Relaxed structures: Zn0.1875Cd0.8125Se/Zn0.375Cd0.125Mg0.5Se on Zn0.125Cd0.875Se(001)

Each layer is strained to the substrate's lattice, and an alloy is one quasirandom cell.

Bulk Zn0.375Cd0.125Mg0.5Se, strained in its (001) plane (2 Cd, 8 Mg, 16 Se and 6 Zn atoms), relaxed in r2SCAN+rVV10:
32
Lattice="8.5659 0 0 0 8.5659 0 0 0 11.1129" pbc="T T T"
Zn 4.306 0.035 0.722
Zn 8.549 0.032 0.729
Mg 4.287 4.277 0.749
Zn 8.545 4.253 0.747
Se 2.143 0.11 1.984
Se 6.429 0.071 2.044
Se 2.062 4.167 2.065
Se 6.492 4.217 2.118
Zn 2.112 2.105 3.437
Zn 6.454 2.115 3.44
Cd 2.104 6.452 3.427
Mg 6.455 6.452 3.417
Se 4.281 2.127 4.717
Se 0.001 2.066 4.801
Se 4.34 6.412 4.837
Se 8.507 6.489 4.929
Mg 4.284 0.006 6.195
Zn 8.543 0.026 6.216
Mg 4.303 4.246 6.197
Mg 8.564 4.255 6.232
Se 2.069 8.516 7.541
Se 6.481 0.002 7.591
Se 2.158 4.342 7.613
Se 6.426 4.282 7.666
Mg 6.452 2.116 9.036
Cd 2.13 2.119 9.054
Mg 2.114 6.454 9.094
Mg 6.45 6.452 9.081
Se 4.346 2.09 10.49
Se 8.518 2.145 10.543
Se 4.286 6.502 10.511
Se 8.561 6.423 10.582

A superlattice of the two layers (23 Cd, 10 Mg, 48 Se and 15 Zn atoms), relaxed in r2SCAN:
96
Lattice="8.5659 0 0 0 8.5659 0 0 0 34.6153" pbc="T T T"
Zn 8.557 0.039 0.714
Cd 4.289 4.218 0.738
Cd 8.563 4.224 0.669
Cd 4.286 0.049 0.762
Se 2.006 0.027 2.151
Se 6.557 0.036 2.169
Se 2.117 4.268 2.242
Se 6.454 4.26 2.257
Cd 2.064 6.455 3.731
Cd 6.51 6.454 3.734
Cd 2.063 2.122 3.779
Cd 6.511 2.123 3.803
Se 4.282 2.138 5.217
Se 4.286 6.435 5.178
Se 0.006 6.429 5.42
Se 0.011 2.146 5.459
Zn 0.011 4.3 6.747
Cd 4.289 4.298 6.741
Zn 0.01 8.559 6.735
Cd 4.289 8.556 6.74
Se 2.032 0.001 8.14
Se 6.549 0.001 8.137
Se 2.027 4.285 8.166
Se 6.554 4.285 8.163
Cd 2.071 2.127 9.716
Cd 6.507 2.127 9.715
Cd 2.072 6.44 9.709
Cd 6.505 6.441 9.707
Se 4.289 2.147 11.173
Se 4.288 6.421 11.157
Se 0.006 2.033 11.383
Se 0.006 6.524 11.362
Cd 4.282 4.292 12.726
Cd 4.285 8.558 12.721
Cd 0.005 4.287 12.801
Zn 0.009 8.549 12.771
Se 2.044 8.541 14.171
Se 6.531 8.537 14.162
Se 2.167 4.304 14.316
Se 6.403 4.31 14.307
Cd 6.449 2.092 15.738
Cd 2.111 2.091 15.76
Cd 2.118 6.473 15.839
Cd 6.448 6.474 15.835
Se 4.289 2.061 17.261
Se 8.553 2.138 17.335
Se 8.563 6.43 17.44
Se 4.284 6.495 17.379
Mg 4.286 4.23 18.647
Zn 4.296 0.043 18.662
Zn 8.549 0.046 18.672
Zn 8.547 4.239 18.676
Se 2.137 0.116 19.935
Se 6.424 0.083 19.978
Se 2.071 4.164 19.987
Se 6.482 4.211 20.028
Mg 6.449 6.449 21.331
Zn 2.108 2.116 21.376
Zn 6.44 2.126 21.378
Cd 2.112 6.445 21.365
Se 4.275 2.147 22.665
Se 8.557 2.075 22.736
Se 4.349 6.424 22.773
Se 8.496 6.489 22.846
Mg 4.291 0.024 24.128
Zn 8.54 0.026 24.144
Mg 4.295 4.266 24.141
Mg 8.549 4.264 24.15
Se 6.479 0.006 25.527
Se 2.14 4.352 25.533
Se 2.071 8.517 25.467
Se 6.421 4.285 25.591
Cd 2.116 2.128 26.974
Mg 6.449 2.125 26.963
Mg 6.446 6.449 27.002
Mg 2.11 6.456 27.018
Se 4.342 2.094 28.406
Se 4.283 6.479 28.426
Se 8.508 2.148 28.472
Se 8.556 6.418 28.497
Zn 4.307 0.025 29.73
Zn 8.543 0.024 29.764
Mg 4.296 4.262 29.795
Zn 8.539 4.256 29.795
Se 2.146 0.093 30.998
Se 6.419 0.043 31.073
Se 2.063 4.171 31.106
Se 6.492 4.222 31.178
Zn 2.102 2.089 32.441
Zn 6.45 2.092 32.46
Mg 6.456 6.449 32.494
Cd 2.113 6.454 32.476
Se 4.272 2.125 33.717
Se -0.001 2.004 33.811
Se 4.335 6.423 33.898
Se 8.519 6.543 33.986
